Relaxed structures from a DFT study of the gas-phase ligand exchange Nb(CH3O)5 + Si2H6 → NbH(CH3O)4 + CH3OSiH2SiH3

They can include metastable forms and fragments. Learned potentials proposed many of the starting structures.

The products' complex (5 C, 21 H, 1 Nb, 5 O and 2 Si atoms, singlet), relaxed in ωB97X-D3(BJ):
34
pbc="F F F"
Nb 1.034 0.379 0.233
C 0.046 2.57 -1.756
H 0.352 2.836 -2.782
H 0.184 3.45 -1.104
H -1.027 2.308 -1.769
O 0.809 1.492 -1.292
C 3.822 0.601 -1.024
H 4.218 -0.298 -1.524
H 4.659 1.13 -0.54
H 3.356 1.262 -1.775
O 2.878 0.224 -0.048
C -2.021 1.39 1.183
H -2.68 0.828 1.863
H -1.34 2.022 1.764
H -2.643 2.02 0.528
O -1.227 0.495 0.404
C 0.379 -0.283 3.231
H 0.909 -0.958 3.923
H -0.676 -0.6 3.172
H 0.423 0.744 3.632
O 0.977 -0.339 1.967
C 0.516 -1.728 -1.867
H -0.159 -2.541 -2.177
H 0.562 -0.975 -2.672
H 1.52 -2.152 -1.702
O 0.031 -1.151 -0.667
Si -2.079 -2.878 0.441
H -3.463 -3.432 0.471
H -1.202 -3.879 -0.229
H -1.617 -2.756 1.854
Si -1.97 -0.762 -0.525
H 0.734 1.897 1.079
H -1.931 -0.663 -2.01
H -3.376 -0.253 -0.281
